Relaxed point defects in Sr2PBr (R-3m)

Each is one defect in a periodic cell, named by the atoms that it adds and removes. Nearby atoms may have rearranged, and its site needn't be the most stable one. Unless it was free, the lattice is the bulk crystal's, which may come from another functional.

Rb in place of one Sr atom (Br12P12RbSr23, charge +1), loosely relaxed in r2SCAN+rVV10:
48
Lattice="-8.89 2.5663 -7.3238 -2.2225 -8.9822 -7.3238 -11.1125 1.2832 7.3238" pbc="T T T"
Br -11.064 -3.483 -11.133
Rb -11.391 -6.226 -9.58
Sr -8.926 -2.574 -8.95
Sr -6.722 -6.602 -8.812
Sr -13.363 -2.496 -8.838
P -17.83 -5.121 -7.365
P -4.529 -5.169 -7.311
P -13.508 -4.999 -7.294
P -11.041 -1.404 -7.325
P -6.72 -1.422 -7.325
P -8.858 2.552 -7.262
P -9.305 -6.029 -7.23
Sr -4.371 -7.715 -5.751
Sr -11.181 -4.04 -5.836
Sr -19.986 -3.802 -5.788
Sr -15.667 -3.797 -5.763
Sr -13.318 -0.164 -5.816
Sr -8.887 -0.058 -5.758
Sr -6.675 -3.92 -5.718
Sr -8.476 -7.975 -5.3
Br -11.401 1.091 -3.778
Br -6.508 1.204 -3.767
Br -8.891 -2.563 -3.657
Br -4.487 -2.539 -3.676
Br -15.567 -6.444 -3.635
Br -11.16 -6.409 -3.551
Br -6.517 -6.344 -3.581
Br -17.848 -2.55 -3.64
Br -13.35 -2.622 -3.633
Br -15.602 1.088 -3.56
Sr -11.186 -1.251 -1.658
Sr -8.923 -5.085 -1.551
Sr -13.344 -5.144 -1.518
Sr -15.561 -1.348 -1.522
Sr -2.155 -1.334 -1.522
Sr -6.591 -1.122 -1.491
Sr -17.804 2.536 -1.517
Sr -13.35 2.603 -1.513
P -11.083 -3.711 -0.01
P -6.761 -3.737 -0.012
P -13.265 0.036 -0.033
P -4.301 -0.119 0.09
P -8.369 0.847 0.106
Sr -13.359 -2.472 1.496
Sr -15.548 1.274 1.505
Sr -11.049 1.461 1.493
Sr -8.877 -2.476 1.569
Br -11.064 -1.245 3.64

Rb in place of one Sr atom (Br12P12RbSr23, charge +3), relaxed in r2SCAN+rVV10:
48
Lattice="-8.89 2.5663 -7.3238 -2.2225 -8.9822 -7.3238 -11.1125 1.2832 7.3238" pbc="T T T"
P -11.084 -6.403 -14.464
Br -11.017 -3.437 -11.054
Rb -11.13 -6.43 -10.061
Sr -6.466 -6.511 -8.974
Sr -8.873 -2.348 -8.974
Sr -13.236 -2.548 -8.893
P -13.032 -5.31 -7.421
P -17.652 -5.118 -7.328
P -4.499 -5.114 -7.306
P -11.059 -1.37 -7.268
P -6.677 -1.343 -7.305
P -11.085 -6.407 -7.053
Sr -19.883 -3.783 -5.781
Sr -15.51 -3.843 -5.767
Sr -13.372 -0.023 -5.817
Sr -4.467 -7.65 -5.715
Sr -8.859 -0.05 -5.717
Sr -8.891 -7.778 -5.571
Sr -11.176 -3.818 -5.574
Sr -6.383 -3.688 -5.589
Br -11.451 1.089 -3.784
Br -6.679 -6.334 -3.695
Br -8.824 -2.621 -3.694
Br -6.255 1.155 -3.728
Br -15.459 -6.416 -3.614
Br -17.796 -2.579 -3.608
Br -13.359 -2.613 -3.645
Br -4.323 -2.496 -3.584
Br -15.609 1.28 -3.644
Br -11.102 -6.411 -3.415
Sr -15.546 -1.278 -1.558
Sr -11.121 -1.222 -1.595
Sr -6.598 -1.213 -1.567
Sr -13.284 2.525 -1.595
Sr -8.852 -5.113 -1.541
Sr -13.276 -5.13 -1.447
Sr -2.169 -1.255 -1.415
Sr -17.745 2.612 -1.448
P -8.889 0.344 -0.095
P -6.641 -3.837 -0.025
P -11.033 -3.75 -0.003
P -13.289 0.023 -0.042
P -4.489 0.087 0.054
Sr -13.282 -2.489 1.493
Sr -15.461 1.287 1.492
Sr -8.858 -2.522 1.553
Sr -11.163 1.251 1.665
Br -11.059 -1.204 3.709

Rb in place of one Sr atom (Br12P12RbSr23, charge +2, atomic moments summing to 0.2 μB), loosely relaxed in r2SCAN+rVV10:
48
Lattice="-8.89 2.5663 -7.3238 -2.2225 -8.9822 -7.3238 -11.1125 1.2832 7.3238" pbc="T T T"
P -11.078 -6.398 -14.48
Br -11.007 -3.438 -11.051
Rb -11.116 -6.421 -10.037
Sr -6.54 -6.432 -8.894
Sr -13.238 -2.551 -8.885
Sr -8.839 -2.453 -8.895
P -13.121 -5.322 -7.384
P -17.66 -5.109 -7.321
P -11.056 -1.358 -7.278
P -6.643 -1.304 -7.311
P -11.194 -6.466 -7.067
Sr -15.488 -3.858 -5.767
Sr -19.88 -3.781 -5.781
Sr -13.364 -0.02 -5.818
Sr -8.875 -7.629 -5.659
Sr -4.457 -7.647 -5.732
Sr -11.041 -3.877 -5.661
Sr -6.497 -3.754 -5.676
Sr -8.85 -0.04 -5.733
Br -11.437 1.094 -3.78
Br -13.306 -2.632 -3.676
Br -6.254 1.166 -3.725
Br -15.597 1.336 -3.676
Br -15.495 -6.397 -3.586
Br -6.612 -6.37 -3.643
Br -17.754 -2.555 -3.64
Br -8.82 -2.543 -3.643
Br -4.365 -2.523 -3.607
Br -11.086 -6.404 -3.42
Sr -15.528 -1.268 -1.569
Sr -11.13 -1.241 -1.594
Sr -6.602 -1.211 -1.561
Sr -13.305 2.525 -1.594
Sr -13.269 -5.122 -1.46
Sr -8.844 -5.109 -1.539
Sr -17.736 2.613 -1.46
Sr -2.179 -1.26 -1.432
P -8.944 0.275 -0.061
P -15.559 -3.822 0.012
P -11.029 -3.761 0.004
P -6.639 -3.835 -0.017
P -13.292 0.022 -0.039
P -4.48 0.083 0.048
Sr -13.285 -2.489 1.499
Sr -15.465 1.284 1.499
Sr -8.86 -2.504 1.557
Sr -11.199 1.231 1.707
Br -11.062 -1.243 3.739

Rb in place of one Sr atom (Br23P23RbSr45, charge -1), relaxed in r2SCAN+rVV10:
92
Lattice="0 2.5663 14.6477 13.335 -2.5663 7.3238 11.1125 11.5485 0" pbc="T T T"
P 11.114 11.543 0.004
Sr 2.227 1.281 1.536
Sr 11.111 8.973 1.533
Br 4.447 2.572 3.646
Br 8.886 2.572 3.649
Br 6.662 6.398 3.644
Br 11.115 6.41 3.643
Br 13.499 10.175 3.561
Br 6.656 -1.268 3.661
Rb 11.116 11.55 5.481
Sr 4.431 0.016 5.801
Sr 8.891 -0.003 5.767
Sr 6.664 3.847 5.783
Sr 11.116 3.848 5.772
Sr 15.555 3.844 5.757
Sr 8.915 7.704 5.79
Sr 13.315 7.715 5.79
Sr 17.771 7.704 5.768
P 6.695 1.28 7.324
P 11.117 1.273 7.301
P 15.571 1.275 7.298
P 8.889 5.111 7.312
P 13.349 5.119 7.297
P 17.768 5.126 7.296
P 4.461 5.153 7.32
P 15.563 8.978 7.323
P 20.003 8.985 7.303
P 2.328 1.344 7.402
P 11.114 8.869 7.396
Sr 13.343 2.571 8.834
Sr 17.773 2.574 8.849
Sr 15.549 6.415 8.849
Sr 19.988 6.405 8.83
Sr 8.937 10.297 8.821
Sr 13.297 10.29 8.826
Sr 11.111 -1.287 8.862
Sr 4.491 2.592 8.901
Sr 8.909 2.562 8.856
Sr 6.686 6.425 8.853
Sr 11.121 6.372 8.889
Sr 17.777 10.26 8.857
Br 13.343 0.184 10.888
Br 22.068 7.596 10.881
Br 8.894 0.002 10.97
Br 11.112 3.84 10.992
Br 2.223 3.869 10.995
Br 6.701 3.866 10.992
Br 15.571 3.859 10.974
Br 8.876 7.692 10.993
Br 13.354 7.68 10.994
Br 17.771 7.689 10.969
Br 15.579 11.54 10.993
Br 11.113 11.552 10.998
Sr 6.674 1.28 13.098
Sr 11.113 1.264 13.119
Sr 15.567 1.263 13.121
Sr 4.449 5.133 13.083
Sr 8.893 5.136 13.101
Sr 13.342 5.121 13.102
Sr 17.794 5.135 13.095
Sr 6.669 8.985 13.089
Sr 11.114 8.974 13.082
Sr 15.561 8.976 13.084
Sr 20.03 8.995 13.108
Sr 13.34 12.831 13.087
P 4.445 2.576 14.618
P 8.877 2.588 14.642
P 13.34 2.572 14.65
P 6.662 6.422 14.637
P 11.114 6.416 14.641
P 15.563 6.416 14.64
P 20.01 6.418 14.642
P 8.895 10.259 14.622
P 13.327 10.259 14.621
P 17.769 10.261 14.622
P 22.128 10.328 14.719
Sr 13.339 -0.047 16.147
Sr 11.115 3.842 16.183
Sr 15.567 3.844 16.182
Sr 6.658 3.852 16.176
Sr 8.888 7.706 16.175
Sr 13.342 7.7 16.172
Sr 17.794 7.708 16.17
Sr 15.564 11.544 16.151
Sr 19.963 11.569 16.214
Br 11.118 1.297 18.316
Br 13.335 5.13 18.295
Br 17.788 5.134 18.297
Br 15.566 8.971 18.291
Br 19.985 8.971 18.313
Sr 13.34 2.559 20.417
Sr 22.22 10.263 20.415
